Relaxed structures from a DFT study of these cases:
- a 2-atom Cu cluster on bare θ-TaN(0001), ending in Ta
- a single Cu adatom on bare θ-TaN(0001), ending in Ta
- a 3-atom Cu cluster on bare θ-TaN(0001), ending in Ta
- a 4-atom Cu cluster on bare θ-TaN(0001), ending in Ta
- a 5-atom Cu cluster on bare θ-TaN(0001), ending in Ta
- a 6-atom Cu cluster on bare θ-TaN(0001), ending in Ta

They can include metastable forms and reference structures, such as a clean host or a free molecule. Learned potentials proposed many of the starting structures, and made any amorphous part.

A slab (Cu5N36Ta48), relaxed in PBEsol with the first 36 atoms held:
89
Lattice="10.1499 0 0 -5.0749 8.79 0 0 0 27.1" pbc="T T F"
Ta 0 0 2
Ta 5.075 0 2
Ta 2.537 1.465 2
Ta 7.612 1.465 2
Ta 0 2.93 2
Ta 5.075 2.93 2
Ta -2.538 4.395 2
Ta 2.537 4.395 2
Ta 0 5.86 2
Ta 5.075 5.86 2
Ta -2.538 7.325 2
Ta 2.537 7.325 2
N 3.383 0 3.44
N 8.458 0 3.44
N 0.846 1.465 3.44
N 5.921 1.465 3.44
N -1.692 2.93 3.44
N 3.383 2.93 3.44
N 0.846 4.395 3.44
N 5.921 4.395 3.44
N -1.692 5.86 3.44
N 3.383 5.86 3.44
N -4.229 7.325 3.44
N 0.846 7.325 3.44
Ta 0 0 4.88
Ta 5.075 0 4.88
Ta 2.537 1.465 4.88
Ta 7.612 1.465 4.88
Ta 0 2.93 4.88
Ta 5.075 2.93 4.88
Ta -2.538 4.395 4.88
Ta 2.537 4.395 4.88
Ta 0 5.86 4.88
Ta 5.075 5.86 4.88
Ta -2.538 7.325 4.88
Ta 2.537 7.325 4.88
N 3.383 0.001 6.316
N 8.459 0 6.318
N 0.844 1.464 6.317
N 5.92 1.466 6.316
N 3.383 2.93 6.316
N 8.457 2.929 6.318
N 0.845 4.393 6.316
N 5.922 4.396 6.317
N -1.692 5.86 6.317
N 3.385 5.86 6.316
N -4.228 7.325 6.318
N 0.845 7.326 6.315
Ta 0 0 7.759
Ta 5.074 0.002 7.756
Ta 2.536 1.466 7.753
Ta 7.611 1.464 7.758
Ta -0.003 2.928 7.76
Ta 5.075 2.931 7.753
Ta -2.537 4.395 7.759
Ta 2.538 4.395 7.755
Ta -0.001 5.859 7.752
Ta 5.078 5.862 7.76
Ta -2.536 7.326 7.758
Ta 2.539 7.325 7.752
N 3.384 0.013 9.167
N 8.462 0.007 9.166
N 0.846 1.464 9.165
N 5.909 1.47 9.167
N 3.387 2.923 9.153
N 8.449 2.925 9.169
N 0.846 4.375 9.168
N 5.922 4.395 9.165
N 3.401 5.85 9.167
N -1.7 5.86 9.166
N -4.22 7.33 9.17
N 0.84 7.335 9.152
Ta 0.018 0.012 10.637
Ta 5.061 0.025 10.634
Ta 2.528 1.475 10.619
Ta 7.596 1.482 10.628
Ta -0.013 2.893 10.64
Ta 5.071 2.943 10.619
Ta 2.563 4.352 10.614
Ta 7.593 4.386 10.636
Ta -0.005 5.86 10.603
Ta 5.114 5.853 10.64
Ta -2.543 7.348 10.628
Ta 2.54 7.33 10.603
Cu 0.872 4.597 12.587
Cu -1.469 5.883 12.574
Cu 3.195 5.938 12.587
Cu 0.94 7.161 12.614
Cu 3.253 8.609 12.573

A slab (Cu5N36Ta48), relaxed in PBEsol with the first 36 atoms held:
89
Lattice="10.1499 0 0 -5.0749 8.79 0 0 0 27.1" pbc="T T F"
Ta 0 0 2
Ta 5.075 0 2
Ta 2.537 1.465 2
Ta 7.612 1.465 2
Ta 0 2.93 2
Ta 5.075 2.93 2
Ta -2.538 4.395 2
Ta 2.537 4.395 2
Ta 0 5.86 2
Ta 5.075 5.86 2
Ta -2.538 7.325 2
Ta 2.537 7.325 2
N 3.383 0 3.44
N 8.458 0 3.44
N 0.846 1.465 3.44
N 5.921 1.465 3.44
N -1.692 2.93 3.44
N 3.383 2.93 3.44
N 0.846 4.395 3.44
N 5.921 4.395 3.44
N -1.692 5.86 3.44
N 3.383 5.86 3.44
N -4.229 7.325 3.44
N 0.846 7.325 3.44
Ta 0 0 4.88
Ta 5.075 0 4.88
Ta 2.537 1.465 4.88
Ta 7.612 1.465 4.88
Ta 0 2.93 4.88
Ta 5.075 2.93 4.88
Ta -2.538 4.395 4.88
Ta 2.537 4.395 4.88
Ta 0 5.86 4.88
Ta 5.075 5.86 4.88
Ta -2.538 7.325 4.88
Ta 2.537 7.325 4.88
N 3.383 0.001 6.316
N 8.459 0 6.318
N 0.845 1.465 6.317
N 5.921 1.465 6.316
N 3.382 2.931 6.316
N 8.457 2.929 6.316
N 0.846 4.395 6.316
N 5.92 4.395 6.317
N -1.692 5.859 6.316
N 3.384 5.861 6.318
N 0.848 7.325 6.317
N 5.919 7.325 6.317
Ta -0.001 0 7.759
Ta 5.076 0 7.754
Ta 2.536 1.468 7.757
Ta 7.612 1.464 7.757
Ta -0.001 2.93 7.755
Ta 5.073 2.93 7.755
Ta 2.538 4.396 7.757
Ta 7.611 4.393 7.756
Ta 0.001 5.86 7.754
Ta 5.074 5.86 7.759
Ta -2.538 7.325 7.752
Ta 2.54 7.325 7.762
N 3.382 0.013 9.162
N 8.463 0.007 9.172
N 0.839 1.476 9.165
N 5.925 1.475 9.158
N 3.38 2.935 9.167
N 8.455 2.925 9.167
N 0.85 4.386 9.157
N 5.914 4.385 9.165
N -1.693 5.848 9.161
N 3.388 5.853 9.172
N 0.86 7.325 9.175
N 5.916 7.325 9.163
Ta -0.001 0.011 10.634
Ta 5.086 0.031 10.605
Ta 2.521 1.486 10.625
Ta 7.612 1.462 10.624
Ta -0.006 2.932 10.621
Ta 5.069 2.929 10.621
Ta 2.537 4.398 10.624
Ta 7.596 4.375 10.624
Ta 0.011 5.83 10.605
Ta 5.074 5.85 10.634
Ta -2.55 7.325 10.606
Ta 2.557 7.325 10.638
Cu -1.674 6.013 12.61
Cu -4.005 7.325 12.643
Cu 0.607 7.326 12.585
Cu -1.674 8.637 12.61
Cu -2.378 7.325 14.434

A slab (Cu5N36Ta48), relaxed in PBEsol with the first 36 atoms held:
89
Lattice="10.1499 0 0 -5.0749 8.79 0 0 0 27.1" pbc="T T F"
Ta 0 0 2
Ta 5.075 0 2
Ta 2.537 1.465 2
Ta 7.612 1.465 2
Ta 0 2.93 2
Ta 5.075 2.93 2
Ta -2.538 4.395 2
Ta 2.537 4.395 2
Ta 0 5.86 2
Ta 5.075 5.86 2
Ta -2.538 7.325 2
Ta 2.537 7.325 2
N 3.383 0 3.44
N 8.458 0 3.44
N 0.846 1.465 3.44
N 5.921 1.465 3.44
N -1.692 2.93 3.44
N 3.383 2.93 3.44
N 0.846 4.395 3.44
N 5.921 4.395 3.44
N -1.692 5.86 3.44
N 3.383 5.86 3.44
N -4.229 7.325 3.44
N 0.846 7.325 3.44
Ta 0 0 4.88
Ta 5.075 0 4.88
Ta 2.537 1.465 4.88
Ta 7.612 1.465 4.88
Ta 0 2.93 4.88
Ta 5.075 2.93 4.88
Ta -2.538 4.395 4.88
Ta 2.537 4.395 4.88
Ta 0 5.86 4.88
Ta 5.075 5.86 4.88
Ta -2.538 7.325 4.88
Ta 2.537 7.325 4.88
N 3.382 0.001 6.319
N 8.459 -0.001 6.317
N 0.847 1.463 6.317
N 5.92 1.464 6.317
N 3.384 2.929 6.317
N 8.457 2.929 6.315
N 0.847 4.396 6.315
N 5.92 4.396 6.316
N -1.693 5.863 6.316
N 3.384 5.86 6.317
N -4.229 7.326 6.319
N 0.846 7.326 6.316
Ta 0.001 2.929 7.748
Ta 5.074 0.001 7.757
Ta 2.538 1.465 7.761
Ta 7.612 1.462 7.757
Ta 5.075 2.929 7.756
Ta -2.539 4.396 7.752
Ta 2.54 4.394 7.757
Ta -0.001 5.862 7.752
Ta 5.074 5.86 7.757
Ta -2.539 7.328 7.763
Ta 2.538 7.324 7.756
Ta 5.075 8.789 7.76
N 3.389 0.007 9.173
N 0.852 1.454 9.162
N 5.919 1.463 9.168
N 3.397 2.929 9.169
N 8.446 2.925 9.16
N 0.857 4.403 9.161
N 5.911 4.396 9.155
N -1.7 5.874 9.175
N 3.386 5.86 9.168
N 0.85 7.334 9.155
N 5.912 7.323 9.172
N 3.377 8.778 9.168
Ta 5.078 0.004 10.627
Ta 2.553 1.46 10.639
Ta 7.606 1.452 10.628
Ta 0.008 2.916 10.587
Ta 5.083 2.929 10.624
Ta 2.552 4.394 10.628
Ta 7.576 4.395 10.6
Ta 0.018 5.891 10.6
Ta 5.07 5.86 10.627
Ta -2.544 7.337 10.641
Ta 2.534 7.318 10.625
Ta 5.072 8.774 10.639
Cu 0.73 1.664 12.607
Cu -1.556 3.016 12.6
Cu 0.703 4.321 12.6
Cu -1.567 5.643 12.622
Cu -0.76 4.247 14.444

A slab (Cu5N36Ta48, net moment 4 μB), relaxed in r2SCAN+rVV10 with the first 36 atoms held:
89
Lattice="10.1499 0 0 -5.0749 8.79 0 0 0 27.1" pbc="T T F"
Ta 0 0 2
Ta 5.075 0 2
Ta 2.537 1.465 2
Ta 7.612 1.465 2
Ta 0 2.93 2
Ta 5.075 2.93 2
Ta -2.538 4.395 2
Ta 2.537 4.395 2
Ta 0 5.86 2
Ta 5.075 5.86 2
Ta -2.538 7.325 2
Ta 2.537 7.325 2
N 3.383 0 3.44
N 8.458 0 3.44
N 0.846 1.465 3.44
N 5.921 1.465 3.44
N -1.692 2.93 3.44
N 3.383 2.93 3.44
N 0.846 4.395 3.44
N 5.921 4.395 3.44
N -1.692 5.86 3.44
N 3.383 5.86 3.44
N -4.229 7.325 3.44
N 0.846 7.325 3.44
Ta 0 0 4.88
Ta 5.075 0 4.88
Ta 2.537 1.465 4.88
Ta 7.612 1.465 4.88
Ta 0 2.93 4.88
Ta 5.075 2.93 4.88
Ta -2.538 4.395 4.88
Ta 2.537 4.395 4.88
Ta 0 5.86 4.88
Ta 5.075 5.86 4.88
Ta -2.538 7.325 4.88
Ta 2.537 7.325 4.88
N 3.383 0.001 6.321
N 8.459 0 6.323
N 0.844 1.464 6.322
N 5.92 1.466 6.321
N 3.383 2.93 6.321
N 8.457 2.929 6.322
N 0.844 4.393 6.321
N 5.922 4.396 6.322
N -1.692 5.86 6.323
N 3.385 5.86 6.321
N -4.228 7.325 6.322
N 0.845 7.326 6.32
Ta 5.074 0.002 7.768
Ta 2.536 1.466 7.765
Ta 7.61 1.463 7.769
Ta -0.003 2.928 7.771
Ta 5.074 2.931 7.765
Ta -2.537 4.394 7.771
Ta 2.537 4.396 7.766
Ta 0 5.858 7.764
Ta 5.078 5.862 7.771
Ta -2.535 7.326 7.769
Ta 2.539 7.324 7.764
Ta -5.075 8.789 7.771
N 3.384 0.013 9.184
N 8.462 0.005 9.184
N 0.845 1.463 9.182
N 5.909 1.47 9.184
N 3.386 2.925 9.171
N 8.449 2.922 9.185
N 0.845 4.375 9.184
N 5.922 4.395 9.182
N -1.699 5.859 9.184
N 3.4 5.851 9.184
N -4.218 7.329 9.185
N 0.84 7.335 9.17
Ta 2.527 1.477 10.648
Ta 5.07 2.945 10.648
Ta 2.561 4.354 10.639
Ta -0.005 5.86 10.63
Ta 2.54 7.329 10.63
Ta 0.019 0.01 10.665
Ta 5.06 0.025 10.661
Ta 7.594 1.48 10.655
Ta -0.015 2.89 10.666
Ta 7.594 4.383 10.665
Ta 5.116 5.853 10.666
Ta -2.542 7.348 10.655
Cu 0.87 4.594 12.623
Cu -1.471 5.883 12.61
Cu 3.199 5.938 12.623
Cu 3.253 8.61 12.61
Cu 0.941 7.159 12.652

A slab (Cu5N36Ta48), relaxed in RPBE with the first 36 atoms held:
89
Lattice="10.1499 0 0 -5.0749 8.79 0 0 0 27.1" pbc="T T F"
Ta 0 0 2
Ta 5.075 0 2
Ta 2.537 1.465 2
Ta 7.612 1.465 2
Ta 0 2.93 2
Ta 5.075 2.93 2
Ta -2.538 4.395 2
Ta 2.537 4.395 2
Ta 0 5.86 2
Ta 5.075 5.86 2
Ta -2.538 7.325 2
Ta 2.537 7.325 2
N 3.383 0 3.44
N 8.458 0 3.44
N 0.846 1.465 3.44
N 5.921 1.465 3.44
N -1.692 2.93 3.44
N 3.383 2.93 3.44
N 0.846 4.395 3.44
N 5.921 4.395 3.44
N -1.692 5.86 3.44
N 3.383 5.86 3.44
N -4.229 7.325 3.44
N 0.846 7.325 3.44
Ta 0 0 4.88
Ta 5.075 0 4.88
Ta 2.537 1.465 4.88
Ta 7.612 1.465 4.88
Ta 0 2.93 4.88
Ta 5.075 2.93 4.88
Ta -2.538 4.395 4.88
Ta 2.537 4.395 4.88
Ta 0 5.86 4.88
Ta 5.075 5.86 4.88
Ta -2.538 7.325 4.88
Ta 2.537 7.325 4.88
N 3.383 0.001 6.344
N 8.458 -0.001 6.346
N 0.844 1.465 6.345
N 5.92 1.465 6.344
N 3.383 2.931 6.344
N 8.457 2.929 6.345
N 0.845 4.394 6.345
N 5.922 4.396 6.345
N -1.691 5.86 6.346
N 3.384 5.86 6.345
N -4.228 7.325 6.345
N 0.846 7.325 6.345
Ta 5.074 0.001 7.812
Ta 2.537 1.466 7.807
Ta 7.611 1.463 7.811
Ta -0.003 2.929 7.814
Ta 5.074 2.931 7.807
Ta -2.537 4.395 7.813
Ta 2.537 4.396 7.811
Ta 0 5.859 7.813
Ta 5.077 5.862 7.814
Ta -2.535 7.326 7.811
Ta 2.538 7.324 7.813
Ta 5.074 8.789 7.813
N 3.385 0.011 9.249
N 0.845 1.463 9.247
N 5.91 1.469 9.249
N 3.385 2.926 9.239
N 8.449 2.924 9.25
N 5.922 4.394 9.247
N 0.841 7.333 9.245
N 8.461 0.004 9.252
N 0.844 4.379 9.255
N -1.696 5.859 9.252
N 3.398 5.853 9.255
N -4.219 7.329 9.25
Ta 0.019 0.009 10.746
Ta 5.06 0.025 10.745
Ta 2.529 1.475 10.73
Ta 7.596 1.481 10.736
Ta -0.015 2.89 10.747
Ta 5.07 2.942 10.73
Ta 2.559 4.358 10.728
Ta 7.594 4.383 10.746
Ta -0.007 5.859 10.737
Ta 5.116 5.853 10.747
Ta -2.543 7.347 10.736
Ta 2.542 7.33 10.737
Cu 0.862 4.541 12.788
Cu -1.516 5.883 12.776
Cu 3.248 5.919 12.788
Cu 0.925 7.187 12.825
Cu 3.275 8.649 12.776

A slab (Cu5N36Ta48, net moment 5.4 μB), relaxed in r2SCAN+rVV10 with the first 36 atoms held:
89
Lattice="10.1499 0 0 -5.0749 8.79 0 0 0 27.1" pbc="T T F"
Ta 0 0 2
Ta 5.075 0 2
Ta 2.537 1.465 2
Ta 7.612 1.465 2
Ta 0 2.93 2
Ta 5.075 2.93 2
Ta -2.538 4.395 2
Ta 2.537 4.395 2
Ta 0 5.86 2
Ta 5.075 5.86 2
Ta -2.538 7.325 2
Ta 2.537 7.325 2
N 3.383 0 3.44
N 8.458 0 3.44
N 0.846 1.465 3.44
N 5.921 1.465 3.44
N -1.692 2.93 3.44
N 3.383 2.93 3.44
N 0.846 4.395 3.44
N 5.921 4.395 3.44
N -1.692 5.86 3.44
N 3.383 5.86 3.44
N -4.229 7.325 3.44
N 0.846 7.325 3.44
Ta 0 0 4.88
Ta 5.075 0 4.88
Ta 2.537 1.465 4.88
Ta 7.612 1.465 4.88
Ta 0 2.93 4.88
Ta 5.075 2.93 4.88
Ta -2.538 4.395 4.88
Ta 2.537 4.395 4.88
Ta 0 5.86 4.88
Ta 5.075 5.86 4.88
Ta -2.538 7.325 4.88
Ta 2.537 7.325 4.88
N 3.383 0.001 6.321
N 8.459 0 6.324
N 0.845 1.465 6.322
N 5.921 1.465 6.322
N 3.382 2.931 6.322
N 8.457 2.929 6.322
N 0.846 4.395 6.322
N 5.92 4.395 6.322
N -1.692 5.859 6.321
N 3.384 5.86 6.324
N 0.848 7.325 6.323
N 5.919 7.325 6.323
Ta -0.001 0 7.771
Ta 5.076 -0.001 7.766
Ta 2.536 1.467 7.768
Ta 7.613 1.464 7.769
Ta -0.002 2.93 7.767
Ta 5.073 2.93 7.767
Ta 2.538 4.396 7.769
Ta 7.611 4.393 7.768
Ta 0.001 5.86 7.766
Ta 5.074 5.86 7.771
Ta -2.537 7.325 7.763
Ta 2.54 7.325 7.774
N 3.381 0.012 9.178
N 8.463 0.006 9.188
N 0.84 1.475 9.182
N 5.925 1.472 9.174
N 3.38 2.935 9.184
N 8.454 2.925 9.184
N 0.85 4.387 9.174
N 5.915 4.385 9.182
N -1.694 5.848 9.178
N 3.388 5.854 9.188
N 0.86 7.325 9.193
N 5.916 7.325 9.181
Ta 5.083 0.03 10.631
Ta 2.523 1.485 10.649
Ta 7.598 4.375 10.65
Ta 0.008 5.83 10.631
Ta -2.55 7.325 10.633
Ta -0.001 0.011 10.662
Ta 7.612 1.46 10.655
Ta -0.005 2.934 10.651
Ta 5.069 2.926 10.651
Ta 2.537 4.4 10.655
Ta 5.074 5.849 10.662
Ta 2.559 7.325 10.665
Cu -1.679 6.013 12.646
Cu 0.603 7.325 12.623
Cu -1.679 8.637 12.646
Cu -4.006 7.325 12.678
Cu -2.377 7.325 14.475

A slab (Cu5N36Ta48), relaxed in RPBE with the first 36 atoms held:
89
Lattice="10.1499 0 0 -5.0749 8.79 0 0 0 27.1" pbc="T T F"
Ta 0 0 2
Ta 5.075 0 2
Ta 2.537 1.465 2
Ta 7.612 1.465 2
Ta 0 2.93 2
Ta 5.075 2.93 2
Ta -2.538 4.395 2
Ta 2.537 4.395 2
Ta 0 5.86 2
Ta 5.075 5.86 2
Ta -2.538 7.325 2
Ta 2.537 7.325 2
N 3.383 0 3.44
N 8.458 0 3.44
N 0.846 1.465 3.44
N 5.921 1.465 3.44
N -1.692 2.93 3.44
N 3.383 2.93 3.44
N 0.846 4.395 3.44
N 5.921 4.395 3.44
N -1.692 5.86 3.44
N 3.383 5.86 3.44
N -4.229 7.325 3.44
N 0.846 7.325 3.44
Ta 0 0 4.88
Ta 5.075 0 4.88
Ta 2.537 1.465 4.88
Ta 7.612 1.465 4.88
Ta 0 2.93 4.88
Ta 5.075 2.93 4.88
Ta -2.538 4.395 4.88
Ta 2.537 4.395 4.88
Ta 0 5.86 4.88
Ta 5.075 5.86 4.88
Ta -2.538 7.325 4.88
Ta 2.537 7.325 4.88
N 3.383 0 6.345
N 8.459 0 6.346
N 0.845 1.465 6.345
N 5.921 1.464 6.344
N 3.382 2.931 6.344
N 8.457 2.929 6.344
N 0.846 4.396 6.344
N 5.92 4.395 6.345
N -1.692 5.86 6.345
N 3.384 5.86 6.346
N -4.23 7.325 6.345
N 0.847 7.325 6.345
Ta 0 0 7.814
Ta 5.075 -0.001 7.812
Ta 2.537 1.466 7.811
Ta 7.612 1.464 7.811
Ta -0.001 2.931 7.809
Ta 5.074 2.929 7.809
Ta 2.537 4.396 7.811
Ta 7.612 4.394 7.811
Ta 0 5.861 7.812
Ta 5.075 5.86 7.814
Ta -2.537 7.325 7.811
Ta 2.539 7.325 7.816
N 0.84 1.475 9.247
N 5.923 1.471 9.244
N 3.38 2.934 9.249
N 8.455 2.925 9.249
N 0.848 4.389 9.243
N 5.915 4.385 9.247
N -1.694 5.85 9.25
N 5.919 7.325 9.25
N 3.381 0.01 9.25
N 8.463 0.007 9.253
N 3.388 5.853 9.253
N 0.858 7.325 9.26
Ta -0.001 0.013 10.745
Ta 5.084 0.025 10.726
Ta 2.521 1.487 10.734
Ta 7.612 1.461 10.736
Ta -0.006 2.933 10.732
Ta 5.069 2.927 10.732
Ta 2.537 4.399 10.736
Ta 7.596 4.373 10.734
Ta 0.009 5.835 10.725
Ta 5.074 5.847 10.745
Ta -2.551 7.325 10.732
Ta 2.563 7.325 10.745
Cu -1.684 5.985 12.819
Cu -4.043 7.325 12.845
Cu 0.677 7.325 12.782
Cu -1.684 8.665 12.819
Cu -2.397 7.325 14.735

A slab (Cu6N36Ta48), relaxed in PBEsol with the first 36 atoms held:
90
Lattice="10.1499 0 0 -5.0749 8.79 0 0 0 27.1" pbc="T T F"
Ta 0 0 2
Ta 5.075 0 2
Ta 2.537 1.465 2
Ta 7.612 1.465 2
Ta 0 2.93 2
Ta 5.075 2.93 2
Ta -2.538 4.395 2
Ta 2.537 4.395 2
Ta 0 5.86 2
Ta 5.075 5.86 2
Ta -2.538 7.325 2
Ta 2.537 7.325 2
N 3.383 0 3.44
N 8.458 0 3.44
N 0.846 1.465 3.44
N 5.921 1.465 3.44
N -1.692 2.93 3.44
N 3.383 2.93 3.44
N 0.846 4.395 3.44
N 5.921 4.395 3.44
N -1.692 5.86 3.44
N 3.383 5.86 3.44
N -4.229 7.325 3.44
N 0.846 7.325 3.44
Ta 0 0 4.88
Ta 5.075 0 4.88
Ta 2.537 1.465 4.88
Ta 7.612 1.465 4.88
Ta 0 2.93 4.88
Ta 5.075 2.93 4.88
Ta -2.538 4.395 4.88
Ta 2.537 4.395 4.88
Ta 0 5.86 4.88
Ta 5.075 5.86 4.88
Ta -2.538 7.325 4.88
Ta 2.537 7.325 4.88
N 3.383 0.001 6.318
N 8.459 0.001 6.318
N 0.845 1.464 6.318
N 5.92 1.466 6.318
N -1.692 2.929 6.318
N 3.384 2.929 6.318
N 0.844 4.393 6.315
N 5.922 4.396 6.318
N -1.693 5.86 6.318
N 3.386 5.86 6.315
N -4.228 7.325 6.318
N 0.844 7.327 6.315
Ta 2.538 4.394 7.749
Ta -0.002 5.86 7.749
Ta 2.538 7.327 7.749
Ta 5.073 0.003 7.759
Ta 2.536 1.466 7.758
Ta 7.611 1.464 7.758
Ta -0.002 2.928 7.759
Ta 5.075 2.932 7.758
Ta -2.536 4.395 7.758
Ta 5.078 5.86 7.759
Ta -2.536 7.326 7.758
Ta -5.075 8.789 7.758
N 3.383 0.006 9.17
N 8.462 0.007 9.166
N 0.841 1.462 9.17
N 5.915 1.468 9.17
N 3.387 2.924 9.165
N 8.458 2.925 9.17
N 0.838 4.382 9.154
N 5.926 4.398 9.17
N -1.699 5.86 9.165
N 3.398 5.86 9.154
N -4.224 7.322 9.17
N 0.838 7.338 9.154
Ta 0.02 0.003 10.631
Ta 5.058 0.03 10.648
Ta 2.53 1.447 10.631
Ta 7.604 1.484 10.631
Ta -0.017 2.9 10.648
Ta 5.094 2.928 10.631
Ta 2.54 4.391 10.598
Ta 7.6 4.379 10.631
Ta -0.005 5.86 10.598
Ta 5.109 5.86 10.648
Ta -2.549 7.341 10.631
Ta 2.54 7.33 10.597
Cu 3.26 3.144 12.569
Cu 0.946 4.57 12.616
Cu -1.445 5.86 12.569
Cu 3.18 5.86 12.616
Cu 0.947 7.149 12.616
Cu 3.261 8.577 12.568

A slab (Cu6N36Ta48), relaxed in PBEsol with the first 36 atoms held:
90
Lattice="10.1499 0 0 -5.0749 8.79 0 0 0 27.1" pbc="T T F"
Ta 0 0 2
Ta 5.075 0 2
Ta 2.537 1.465 2
Ta 7.612 1.465 2
Ta 0 2.93 2
Ta 5.075 2.93 2
Ta -2.538 4.395 2
Ta 2.537 4.395 2
Ta 0 5.86 2
Ta 5.075 5.86 2
Ta -2.538 7.325 2
Ta 2.537 7.325 2
N 3.383 0 3.44
N 8.458 0 3.44
N 0.846 1.465 3.44
N 5.921 1.465 3.44
N -1.692 2.93 3.44
N 3.383 2.93 3.44
N 0.846 4.395 3.44
N 5.921 4.395 3.44
N -1.692 5.86 3.44
N 3.383 5.86 3.44
N -4.229 7.325 3.44
N 0.846 7.325 3.44
Ta 0 0 4.88
Ta 5.075 0 4.88
Ta 2.537 1.465 4.88
Ta 7.612 1.465 4.88
Ta 0 2.93 4.88
Ta 5.075 2.93 4.88
Ta -2.538 4.395 4.88
Ta 2.537 4.395 4.88
Ta 0 5.86 4.88
Ta 5.075 5.86 4.88
Ta -2.538 7.325 4.88
Ta 2.537 7.325 4.88
N 3.382 0.001 6.313
N 8.459 0.001 6.319
N 0.845 1.465 6.317
N 5.922 1.467 6.317
N 3.383 2.931 6.317
N 8.457 2.93 6.318
N 0.846 4.394 6.315
N 5.92 4.395 6.319
N -1.693 5.857 6.315
N 3.384 5.861 6.318
N 0.849 7.325 6.315
N 5.918 7.324 6.317
Ta 5.077 0.002 7.747
Ta 0.001 5.858 7.75
Ta -2.54 7.324 7.747
Ta 0 0.001 7.759
Ta 2.536 1.467 7.757
Ta 7.613 1.466 7.761
Ta -0.001 2.93 7.756
Ta 5.074 2.931 7.759
Ta 2.538 4.396 7.756
Ta 7.61 4.393 7.761
Ta 5.074 5.86 7.761
Ta 2.54 7.326 7.762
N 3.379 0.007 9.151
N 8.465 0.005 9.174
N 0.845 1.474 9.168
N 5.927 1.476 9.164
N -1.689 2.931 9.172
N 3.376 2.935 9.168
N 0.851 4.386 9.153
N 5.913 4.392 9.173
N -1.691 5.844 9.164
N 3.381 5.858 9.173
N 0.86 7.316 9.164
N 5.909 7.325 9.164
Ta -0.008 0.017 10.635
Ta 5.081 0.006 10.583
Ta 2.527 1.482 10.633
Ta 7.627 1.477 10.642
Ta -0.002 2.931 10.625
Ta 5.065 2.946 10.634
Ta 2.537 4.397 10.625
Ta 7.604 4.381 10.644
Ta 0.02 5.825 10.595
Ta 5.058 5.854 10.642
Ta -2.546 7.322 10.583
Ta 2.554 7.326 10.644
Cu 5.772 1.252 12.597
Cu -1.65 6.073 12.617
Cu -3.969 7.349 12.598
Cu 0.638 7.396 12.618
Cu -1.628 8.679 12.604
Cu -0.917 7.44 14.447

A slab (Cu6N36Ta48), relaxed in PBEsol with the first 36 atoms held:
90
Lattice="10.1499 0 0 -5.0749 8.79 0 0 0 27.1" pbc="T T F"
Ta 0 0 2
Ta 5.075 0 2
Ta 2.537 1.465 2
Ta 7.612 1.465 2
Ta 0 2.93 2
Ta 5.075 2.93 2
Ta -2.538 4.395 2
Ta 2.537 4.395 2
Ta 0 5.86 2
Ta 5.075 5.86 2
Ta -2.538 7.325 2
Ta 2.537 7.325 2
N 3.383 0 3.44
N 8.458 0 3.44
N 0.846 1.465 3.44
N 5.921 1.465 3.44
N -1.692 2.93 3.44
N 3.383 2.93 3.44
N 0.846 4.395 3.44
N 5.921 4.395 3.44
N -1.692 5.86 3.44
N 3.383 5.86 3.44
N -4.229 7.325 3.44
N 0.846 7.325 3.44
Ta 0 0 4.88
Ta 5.075 0 4.88
Ta 2.537 1.465 4.88
Ta 7.612 1.465 4.88
Ta 0 2.93 4.88
Ta 5.075 2.93 4.88
Ta -2.538 4.395 4.88
Ta 2.537 4.395 4.88
Ta 0 5.86 4.88
Ta 5.075 5.86 4.88
Ta -2.538 7.325 4.88
Ta 2.537 7.325 4.88
N 3.382 0 6.316
N 0.846 1.465 6.318
N 5.921 1.466 6.314
N -1.69 2.93 6.315
N 3.381 2.931 6.318
N 0.846 4.395 6.318
N 5.92 4.397 6.315
N -1.692 5.86 6.317
N 3.383 5.86 6.318
N -4.229 7.325 6.318
N 0.846 7.324 6.316
N 3.385 8.789 6.318
Ta 5.075 0 7.751
Ta 2.537 1.465 7.756
Ta 7.615 1.465 7.752
Ta 0.001 2.93 7.758
Ta 5.073 2.933 7.752
Ta -2.537 4.396 7.752
Ta 2.536 4.395 7.762
Ta -0.001 5.858 7.758
Ta 5.074 5.861 7.758
Ta -2.539 7.324 7.758
Ta 2.538 7.325 7.756
Ta -5.074 8.789 7.762
N 0.841 1.466 9.167
N 5.927 1.476 9.154
N -1.683 2.941 9.158
N 3.375 2.941 9.173
N 0.838 4.391 9.175
N 5.926 4.408 9.158
N -1.697 5.851 9.163
N 3.386 5.857 9.167
N 0.841 7.317 9.161
N 5.921 7.317 9.175
N -1.696 8.782 9.161
N 3.397 8.789 9.173
Ta 2.512 1.451 10.616
Ta 7.627 1.498 10.601
Ta 0.002 2.928 10.633
Ta 5.096 2.96 10.601
Ta -2.536 4.399 10.619
Ta 2.528 4.4 10.642
Ta -0.01 5.849 10.631
Ta 5.072 5.861 10.633
Ta -2.542 7.311 10.631
Ta 2.538 7.296 10.617
Ta -5.066 8.784 10.642
Ta -0.005 8.782 10.613
Cu 8.171 0.025 12.591
Cu 3.565 0.084 12.639
Cu 5.886 1.404 12.613
Cu 3.549 2.693 12.591
Cu 0.828 7.527 12.64
Cu 5.149 0.134 14.433
